Relaxed structures: Cmcm ScGe(001) on I41/amd Mo2N(100)

5 cells of ScGe(001) on 3 of Mo2N(100), with [310] along [001]; the film is strained by +1.6% and −1.4% in the plane and −0.2% along its normal. The learned potential PET-MAD placed the film on the substrate, for up to three pairs of terminations. DFT then relaxed up to 6 Å on each side of the interface, with the rest of the substrate held and the rest of the film rigid, and the same atoms of each slab alone.

The interface (35 Ge, 72 Mo, 36 N and 35 Sc atoms), relaxed in r2SCAN+rVV10:
178
Lattice="0 7.9133 0 -12.7657 0 0 0 0 38.4" pbc="T T F"
N -10.639 0.152 6.956
N -6.384 0.152 6.956
N -2.128 0.152 6.956
N -8.511 5.768 6.955
N -4.256 5.768 6.955
N -0.001 5.768 6.955
Mo -10.638 5.973 7.247
Mo -6.382 5.973 7.247
Mo -2.127 5.973 7.247
Mo -8.512 7.864 7.25
Mo -4.257 7.864 7.25
Mo -0.002 7.864 7.25
Mo -10.639 2.135 7.355
Mo -6.383 2.135 7.355
Mo -2.128 2.135 7.355
Mo -12.764 3.792 7.354
Mo -8.508 3.792 7.354
Mo -4.253 3.792 7.354
Mo -8.514 6.005 9.208
Mo -4.259 6.005 9.208
Mo -0.004 6.005 9.208
Mo -10.635 7.835 9.205
Mo -6.379 7.835 9.205
Mo -2.124 7.835 9.205
Mo -8.51 1.75 9.347
Mo -4.255 1.75 9.347
Mo 0.001 1.75 9.347
N -10.639 2.045 9.341
N -6.384 2.045 9.341
N -2.129 2.045 9.341
N -8.51 3.882 9.339
N -4.255 3.882 9.339
N 0 3.882 9.339
Mo -10.636 4.178 9.343
Mo -6.38 4.178 9.343
Mo -2.125 4.178 9.343
Mo -12.763 0.13 11.448
Mo -8.508 0.13 11.448
Mo -4.253 0.13 11.448
Mo -10.639 2.078 11.443
Mo -6.384 2.078 11.443
Mo -2.129 2.078 11.443
Mo -8.51 3.855 11.444
Mo -4.254 3.855 11.444
Mo 0.001 3.855 11.444
Mo -10.639 5.805 11.448
Mo -6.384 5.805 11.448
Mo -2.128 5.805 11.448
N -8.517 5.954 11.356
N -4.261 5.954 11.356
N -0.006 5.954 11.356
N -10.64 7.891 11.355
N -6.385 7.891 11.355
N -2.13 7.891 11.355
Mo -8.525 1.839 13.504
Mo -4.255 1.895 13.524
N -2.118 1.991 13.518
N -4.254 3.983 13.522
Mo -6.379 4.068 13.514
Mo -2.124 4.066 13.538
Mo -8.512 5.981 13.483
Mo -0.019 6.012 13.523
Mo -4.243 6.065 13.504
Mo -10.677 7.779 13.513
Mo -6.367 7.83 13.492
Mo -2.134 7.824 13.503
Mo -12.752 1.875 13.562
N -10.633 1.936 13.592
N -6.388 1.987 13.603
N -8.513 3.913 13.612
N -0.004 3.944 13.576
Mo -10.659 4.018 13.564
Mo -4.25 0.162 15.627
Mo -10.664 5.771 15.64
Mo -6.38 5.799 15.582
N -8.51 5.988 15.558
N -4.267 5.978 15.631
N -6.389 7.899 15.632
N -2.133 7.899 15.638
Mo -12.754 0.088 15.665
Mo -8.515 0.184 15.666
Mo -6.353 2.059 15.728
Mo -2.076 2.077 15.665
Mo -8.54 3.879 15.726
Mo -4.224 3.902 15.656
Mo -2.116 5.814 15.66
N -10.631 7.894 15.654
Mo -10.651 2.068 15.794
Mo -12.756 3.845 15.803
N -0.009 5.924 15.761
Mo -4.211 2.084 17.647
Mo -8.522 5.936 17.558
Mo -0.006 1.741 17.745
N -2.142 1.991 17.717
Mo -6.368 4.013 17.692
N -4.323 4.191 17.712
Mo -4.27 6.224 17.737
Mo -10.57 7.556 17.742
Mo -6.443 7.829 17.703
Mo -2.164 7.858 17.704
Mo -8.497 1.823 17.772
Mo -2.212 4.082 17.763
N -10.631 1.841 17.914
N -0.041 3.9 17.919
Mo -10.609 4.023 17.859
Mo -0.047 6.073 17.895
N -6.308 1.966 17.991
N -8.471 3.899 18.026
Ge -8.418 7.645 19.449
Ge -0.684 0.355 19.871
Ge -10.995 5.639 19.886
Sc -10.719 1.121 20.003
Ge -5.674 6.585 19.95
Sc -5.599 1.786 20.082
Sc -0.302 3.656 20.109
Sc -8.025 4.801 20.055
Ge -3.179 3.462 20.16
Sc -2.712 6.403 20.156
Ge -7.223 3.039 21.913
Ge -9.681 6.437 21.943
Ge -4.529 7.849 21.946
Sc -7.497 0.118 21.994
Sc -2.404 1.67 22.04
Sc -10.191 3.508 22.034
Sc -5.019 4.811 21.954
Sc -12.645 6.583 21.963
Ge -12.237 1.758 22.109
Ge -1.956 4.724 22.107
Ge -8.493 2.057 23.842
Sc -8.018 5.038 23.846
Sc -10.567 0.348 23.866
Ge -0.794 0.46 23.909
Sc -5.481 1.877 23.858
Ge -3.368 3.597 23.897
Ge -11.021 5.298 23.881
Sc -2.904 6.634 23.886
Ge -5.894 6.76 23.856
Sc -0.345 3.511 23.961
Ge -4.527 0.03 25.773
Sc -7.541 0.193 25.773
Ge -12.187 1.613 25.773
Sc -2.435 1.775 25.773
Ge -7.08 3.196 25.773
Sc -10.094 3.358 25.773
Ge -1.974 4.778 25.773
Sc -4.988 4.94 25.773
Ge -9.633 6.361 25.773
Sc -12.647 6.523 25.773
Sc -10.538 0.336 27.625
Ge -0.787 0.494 27.636
Sc -5.431 1.918 27.625
Ge -8.447 2.077 27.636
Sc -0.325 3.501 27.625
Ge -3.341 3.66 27.636
Sc -7.985 5.084 27.625
Ge -11 5.242 27.636
Sc -2.878 6.666 27.625
Ge -5.894 6.825 27.636
Ge -4.507 0.051 29.519
Ge -12.167 1.633 29.519
Ge -7.061 3.216 29.519
Ge -1.954 4.799 29.519
Ge -9.614 6.381 29.519
Sc -7.491 0.234 29.555
Sc -2.385 1.816 29.555
Sc -10.044 3.399 29.555
Sc -4.938 4.982 29.555
Sc -12.597 6.564 29.555
Sc -10.536 0.337 31.335
Sc -5.43 1.92 31.335
Sc -0.324 3.502 31.335
Sc -7.983 5.085 31.335
Sc -2.877 6.667 31.335
Ge -0.591 0.664 31.515
Ge -8.251 2.247 31.515
Ge -3.144 3.83 31.515
Ge -10.804 5.412 31.515
Ge -5.697 6.995 31.515

The strained slab of Cmcm ScGe(001) alone (35 Ge and 35 Sc atoms), relaxed in r2SCAN+rVV10:
70
Lattice="0 7.9133 0 -12.7657 0 0 0 0 25.6" pbc="T T F"
Ge -0.66 0.649 7.018
Ge -8.319 2.232 7.018
Ge -3.213 3.814 7.019
Ge -10.872 5.397 7.018
Ge -5.766 6.979 7.018
Sc -10.599 0.308 7.217
Sc -5.493 1.89 7.217
Sc -0.386 3.473 7.217
Sc -8.046 5.056 7.216
Sc -2.94 6.638 7.216
Sc -7.579 0.197 9
Ge -12.254 1.582 9.023
Sc -2.472 1.78 9
Ge -7.148 3.164 9.023
Sc -10.132 3.362 9
Ge -2.042 4.747 9.023
Sc -5.026 4.945 9
Ge -9.701 6.33 9.023
Sc -12.685 6.528 9
Ge -4.595 7.912 9.023
Sc -10.62 0.299 10.925
Ge -0.88 0.453 10.92
Sc -5.514 1.882 10.925
Ge -8.539 2.036 10.92
Sc -0.408 3.464 10.924
Ge -3.433 3.619 10.921
Sc -8.067 5.047 10.925
Ge -11.092 5.202 10.92
Sc -2.961 6.63 10.924
Ge -5.986 6.784 10.921
Ge -4.596 0.006 12.8
Sc -7.61 0.169 12.8
Ge -12.256 1.589 12.8
Sc -2.504 1.751 12.8
Ge -7.15 3.172 12.8
Sc -10.163 3.334 12.8
Ge -2.043 4.754 12.8
Sc -5.057 4.917 12.8
Ge -9.703 6.337 12.8
Sc -12.716 6.499 12.8
Sc -10.607 0.312 14.652
Ge -0.857 0.471 14.664
Sc -5.501 1.895 14.652
Ge -8.516 2.053 14.664
Sc -0.394 3.477 14.652
Ge -3.41 3.636 14.664
Sc -8.054 5.06 14.652
Ge -11.069 5.218 14.664
Sc -2.947 6.643 14.652
Ge -5.963 6.801 14.664
Ge -4.577 0.027 16.547
Ge -12.236 1.609 16.547
Ge -7.13 3.192 16.547
Ge -2.023 4.775 16.547
Ge -9.683 6.357 16.547
Sc -7.56 0.21 16.583
Sc -2.454 1.792 16.583
Sc -10.113 3.375 16.583
Sc -5.007 4.958 16.583
Sc -12.666 6.54 16.583
Sc -10.606 0.313 18.363
Sc -5.499 1.896 18.363
Sc -0.393 3.478 18.363
Sc -8.052 5.061 18.363
Sc -2.946 6.644 18.363
Ge -0.66 0.641 18.543
Ge -8.32 2.223 18.543
Ge -3.213 3.806 18.543
Ge -10.873 5.389 18.543
Ge -5.767 6.971 18.543
